Relaxed structures: Fm-3m RbBr(100) on I-42d CuInSe2(110)

6 cells of RbBr(100) on 3 of CuInSe2(110), with [001] along [1-11]; the film is strained by +3.6% and −2.5% in the plane and +0.2% along its normal. The learned potential PET-MAD placed the film on the substrate, for up to three pairs of terminations. DFT then relaxed up to 6 Å on each side of the interface, with the rest of the substrate held and the rest of the film rigid, and the same atoms of each slab alone.

The interface (36 Br, 33 Cu, 33 In, 36 Rb and 66 Se atoms), relaxed in r2SCAN+rVV10:
204
Lattice="7.1032 0 0 -0.067 20.0671 0 0 0 56" pbc="T T F"
Se 2.552 0.927 7.405
Se 0.162 7.616 7.405
Se 4.876 14.305 7.405
Se 4.715 4.078 7.572
Se 2.325 10.767 7.572
Se 7.038 17.456 7.572
Cu 2.667 3.074 8.293
In 5.195 6.515 8.277
Cu 0.277 9.763 8.293
In 2.805 13.204 8.277
Cu 4.99 16.452 8.293
In 0.415 19.893 8.277
Cu 3.309 0.126 9.514
Cu 0.919 6.815 9.514
Cu 5.632 13.504 9.514
Se 1.193 4.343 9.617
Se 5.906 11.032 9.617
Se 3.516 17.721 9.617
In 5.916 3.265 9.719
In 3.526 9.954 9.719
In 1.136 16.643 9.719
Se 5.732 0.689 9.849
Se 3.342 7.378 9.849
Se 0.952 14.067 9.849
Se 2.285 0.762 11.618
Se 6.998 7.451 11.618
Se 4.608 14.14 11.618
In 2.359 3.377 11.741
Cu 4.705 6.684 11.725
In -0.031 10.066 11.741
Cu 2.314 13.372 11.725
In 4.682 16.756 11.741
Cu 7.028 20.061 11.725
Se 4.801 4.273 11.876
Se 2.411 10.962 11.876
Se 0.021 17.651 11.876
Se 5.988 0.937 13.666
Se 3.598 7.626 13.666
Se 1.207 14.315 13.666
In 3.552 0 13.79
Cu 5.908 3.345 13.79
In 1.161 6.689 13.79
Cu 3.518 10.034 13.79
In 5.875 13.378 13.79
Cu 1.128 16.723 13.79
Se 1.099 4.08 13.913
Se 5.812 10.769 13.913
Se 3.422 17.458 13.913
Se 4.65 4.08 15.712
Se 2.26 10.769 15.712
Se 6.973 17.458 15.712
In 0 0 15.835
Cu 2.357 3.345 15.835
In 4.713 6.689 15.835
Cu -0.034 10.034 15.835
In 2.323 13.378 15.835
Cu 4.68 16.723 15.835
Se 2.436 0.937 15.959
Se 0.046 7.626 15.959
Se 4.759 14.315 15.959
Se 1.241 4.282 17.757
Se 5.954 10.971 17.757
Se 3.564 17.66 17.757
Cu 3.552 0 17.881
In 5.908 3.345 17.881
Cu 1.161 6.689 17.881
In 3.518 10.034 17.881
Cu 5.875 13.378 17.881
In 1.128 16.723 17.881
Se 5.845 0.735 18.005
Se 3.455 7.424 18.005
Se 1.065 14.113 18.005
Se 2.294 0.735 19.803
Se 7.007 7.424 19.803
Se 4.617 14.113 19.803
Cu 0 0 19.927
In 2.357 3.345 19.927
Cu 4.713 6.689 19.927
In -0.034 10.034 19.927
Cu 2.323 13.378 19.927
In 4.68 16.723 19.927
Se 4.793 4.282 20.05
Se 2.403 10.971 20.05
Se 0.012 17.66 20.05
Se 5.988 0.937 21.849
Se 3.598 7.626 21.849
Se 1.207 14.315 21.849
In 3.552 0 21.972
Cu 5.908 3.345 21.972
In 1.161 6.689 21.972
Cu 3.518 10.034 21.972
In 5.875 13.378 21.972
Cu 1.128 16.723 21.972
Se 1.099 4.08 22.096
Se 5.812 10.769 22.096
Se 3.422 17.458 22.096
Se 4.655 4.086 23.861
Se 2.234 10.78 23.878
Se 6.987 17.444 23.9
Cu 2.382 3.303 24.015
In 4.685 6.704 24.027
Cu 7.04 10.06 24.048
In 2.313 13.385 24.022
In 7.019 20.038 24.005
Se 0.014 7.647 24.115
Se 4.738 14.342 24.126
Cu 4.656 16.776 24.084
Se 2.433 0.895 24.172
Se 1.229 4.422 25.808
In 5.997 3.353 25.983
Se 5.886 10.97 25.953
In 1.223 16.742 26.043
Cu 1.008 6.836 26.131
In 3.442 10.062 26.081
Cu 5.739 13.385 26.091
Se 0.968 14.144 26.133
Se 3.637 17.731 26.068
Se 5.82 0.75 26.164
Se 3.371 7.45 26.156
Cu 3.404 0.137 26.289
In 2.733 2.961 27.259
Cu 5.101 6.505 27.423
Cu 2.593 13.222 27.533
Cu 0.361 19.932 27.509
In 7.029 9.805 27.978
In 4.925 16.465 28.003
Se 4.806 4.244 28.101
Se 4.705 13.954 28.141
Se 0.03 7.281 28.22
Se 2.272 10.969 28.209
Se 0.126 17.669 28.208
Se 2.394 0.743 28.375
Br 5.838 10.181 30.456
Br 4.64 16.815 30.807
Rb 5.168 0.088 31.082
Rb 5.678 6.55 31.281
Rb 1.293 16.588 31.327
Rb 2.173 9.877 31.395
Rb 5.224 13.383 31.387
Rb 1.976 3.165 31.456
Br 1.677 13.256 31.541
Br 5.577 3.276 31.645
Br 2.204 6.559 31.551
Br 1.452 19.863 31.669
Br 5.526 6.659 34.812
Br 1.934 9.936 34.819
Br 5.298 13.293 34.81
Br 1.626 16.596 34.81
Rb 5.174 16.666 34.825
Br 5.211 19.95 34.796
Br 1.905 3.236 34.901
Rb 5.45 3.248 34.904
Rb 1.964 6.554 34.858
Rb 5.492 9.951 34.883
Rb 1.75 13.279 34.87
Rb 1.675 19.971 34.908
Rb 1.839 3.246 38.273
Br 5.391 3.246 38.273
Br 1.828 6.591 38.273
Rb 5.379 6.591 38.273
Rb 1.817 9.935 38.273
Br 5.368 9.935 38.273
Br 1.806 13.28 38.273
Rb 5.357 13.28 38.273
Rb 1.794 16.624 38.273
Br 5.346 16.624 38.273
Br 1.783 19.969 38.273
Rb 5.335 19.969 38.273
Br 1.839 3.246 41.708
Rb 5.391 3.246 41.708
Rb 1.828 6.591 41.708
Br 5.379 6.591 41.708
Br 1.817 9.935 41.708
Rb 5.368 9.935 41.708
Rb 1.806 13.28 41.708
Br 5.357 13.28 41.708
Br 1.794 16.624 41.708
Rb 5.346 16.624 41.708
Rb 1.783 19.969 41.708
Br 5.335 19.969 41.708
Br 5.383 3.247 45.145
Br 1.821 6.591 45.145
Br 5.361 9.936 45.145
Br 1.798 13.28 45.145
Br 5.339 16.625 45.145
Br 1.776 19.969 45.145
Rb 1.851 3.254 45.152
Rb 5.392 6.598 45.152
Rb 1.829 9.943 45.152
Rb 5.369 13.287 45.152
Rb 1.807 16.632 45.152
Rb 5.347 19.977 45.152
Br 1.839 3.245 48.57
Rb 5.392 3.246 48.569
Rb 1.829 6.59 48.569
Br 5.38 6.589 48.57
Br 1.817 9.934 48.57
Rb 5.369 9.935 48.569
Rb 1.806 13.279 48.569
Br 5.357 13.278 48.57
Br 1.794 16.623 48.57
Rb 5.347 16.624 48.569
Rb 1.784 19.968 48.569
Br 5.335 19.967 48.57

The strained slab of Fm-3m RbBr(100) alone (36 Br and 36 Rb atoms), relaxed in r2SCAN+rVV10:
72
Lattice="7.1032 0 0 -0.067 20.0671 0 0 0 30.24" pbc="T T F"
Br 5.395 3.244 6.543
Br 1.833 6.593 6.546
Rb 1.824 9.937 6.544
Br 5.372 9.934 6.543
Rb 1.81 16.624 6.542
Br 5.358 16.624 6.539
Br 1.788 19.971 6.547
Rb 5.342 19.966 6.546
Rb 1.849 3.247 6.553
Rb 5.387 6.586 6.555
Br 1.825 13.281 6.55
Rb 5.384 13.281 6.56
Br 1.855 3.242 9.967
Rb 5.41 3.244 9.955
Rb 1.84 6.585 9.957
Br 5.39 6.587 9.967
Br 1.825 9.928 9.967
Rb 5.376 9.928 9.952
Rb 1.825 13.27 9.962
Br 5.379 13.276 9.967
Br 1.804 16.619 9.961
Rb 5.354 16.625 9.952
Rb 1.796 19.962 9.96
Br 5.349 19.97 9.965
Rb 1.845 3.238 13.404
Br 5.396 3.238 13.404
Br 1.833 6.583 13.404
Rb 5.385 6.583 13.404
Rb 1.822 9.927 13.404
Br 5.374 9.927 13.404
Br 1.811 13.272 13.404
Rb 5.363 13.272 13.404
Rb 1.8 16.616 13.404
Br 5.351 16.616 13.404
Br 1.789 19.961 13.404
Rb 5.34 19.961 13.404
Br 1.845 3.238 16.839
Rb 5.396 3.238 16.839
Rb 1.833 6.583 16.839
Br 5.385 6.583 16.839
Br 1.822 9.927 16.839
Rb 5.374 9.927 16.839
Rb 1.811 13.272 16.839
Br 5.363 13.272 16.839
Br 1.8 16.616 16.839
Rb 5.351 16.616 16.839
Rb 1.789 19.961 16.839
Br 5.34 19.961 16.839
Rb 1.857 3.246 20.282
Br 5.389 3.239 20.276
Br 1.826 6.583 20.276
Rb 5.397 6.59 20.282
Rb 1.834 9.935 20.282
Br 5.367 9.928 20.276
Br 1.804 13.272 20.276
Rb 5.375 13.279 20.282
Rb 1.812 16.624 20.282
Br 5.344 16.617 20.276
Br 1.781 19.961 20.276
Rb 5.353 19.968 20.282
Br 1.845 3.237 23.701
Rb 5.397 3.238 23.7
Rb 1.834 6.582 23.7
Br 5.385 6.581 23.701
Br 1.822 9.926 23.701
Rb 5.375 9.927 23.7
Rb 1.812 13.271 23.7
Br 5.363 13.27 23.701
Br 1.8 16.615 23.701
Rb 5.352 16.616 23.7
Rb 1.79 19.96 23.7
Br 5.34 19.959 23.701
